Relaxed structures: Im-3m Li(100) on Pm-3m LaPb3(100)

2 cells of Li(100) on 1 of LaPb3(100), with [011] along [010]; the film is strained by +0.2% and +0.2% in the plane and −0.1% along its normal. The learned potential PET-MAD placed the film on the substrate, for up to three pairs of terminations. DFT then relaxed up to 6 Å on each side of the interface, with the rest of the substrate held and the rest of the film rigid, and the same atoms of each slab alone.

The interface (La3Li14Pb9), relaxed in r2SCAN+rVV10:
26
Lattice="4.921 0 0 0 4.921 0 0 0 38.4" pbc="T T F"
Pb 2.449 2.46 7.194
La 4.911 0.003 7.426
Pb 2.459 0.008 9.688
Pb 4.92 2.463 9.687
La 0 0 12.125
Pb 2.461 2.461 12.125
Pb 2.461 0 14.585
Pb 0 2.461 14.585
Pb 2.461 2.46 17.03
La 0.001 4.92 17.03
Pb 4.919 2.459 19.563
Pb 2.464 4.918 19.563
Li 0.005 4.919 21.041
Li 2.459 2.457 21.155
Li 0.001 2.457 22.719
Li 2.465 4.917 22.719
Li 2.463 2.456 24.489
Li 0.004 4.916 24.452
Li 0.004 2.456 26.162
Li 2.464 4.916 26.162
Li 2.462 2.458 27.844
Li 0.001 4.918 27.844
Li 2.461 0.003 29.515
Li 0 2.463 29.515
Li 4.918 0.004 31.362
Li 2.457 2.465 31.362

The strained slab of Im-3m Li(100) alone (Li14), relaxed in r2SCAN+rVV10:
14
Lattice="4.921 0 0 0 4.921 0 0 0 24" pbc="T T F"
Li 2.466 2.456 6.619
Li 0.005 4.916 6.619
Li 0.006 2.454 8.488
Li 2.467 4.915 8.488
Li 2.468 2.452 10.223
Li 0.007 4.913 10.223
Li 0.009 2.45 11.984
Li 2.469 4.911 11.984
Li 2.467 2.453 13.666
Li 0.006 4.913 13.666
Li 0.005 2.458 15.337
Li 2.466 4.918 15.337
Li 2.462 2.46 17.184
Li 0.002 4.92 17.184

The interface (La3Li14Pb9), relaxed in r2SCAN+rVV10:
26
Lattice="4.921 0 0 0 4.921 0 0 0 38.4" pbc="T T F"
Pb 0.003 2.462 6.833
Pb 2.453 4.913 6.826
Pb 2.459 2.455 9.092
La 4.914 4.917 9.592
Pb 2.461 0 11.924
Pb 0 2.461 11.924
La 0 0 14.385
Pb 2.461 2.461 14.385
Pb 4.92 2.459 16.777
Pb 2.458 4.919 16.778
La 4.916 4.918 19.042
Pb 2.454 2.457 19.857
Li 4.913 2.453 21.416
Li 2.454 4.915 21.416
Li 2.451 2.447 23.013
Li 4.914 4.907 23.125
Li 4.911 2.44 24.858
Li 2.453 4.901 24.858
Li 2.451 2.438 26.709
Li 4.912 4.898 26.709
Li 4.909 2.44 28.391
Li 2.449 4.901 28.391
Li 2.448 2.445 30.062
Li 4.908 4.905 30.062
Li 4.905 2.447 31.909
Li 2.444 4.907 31.909
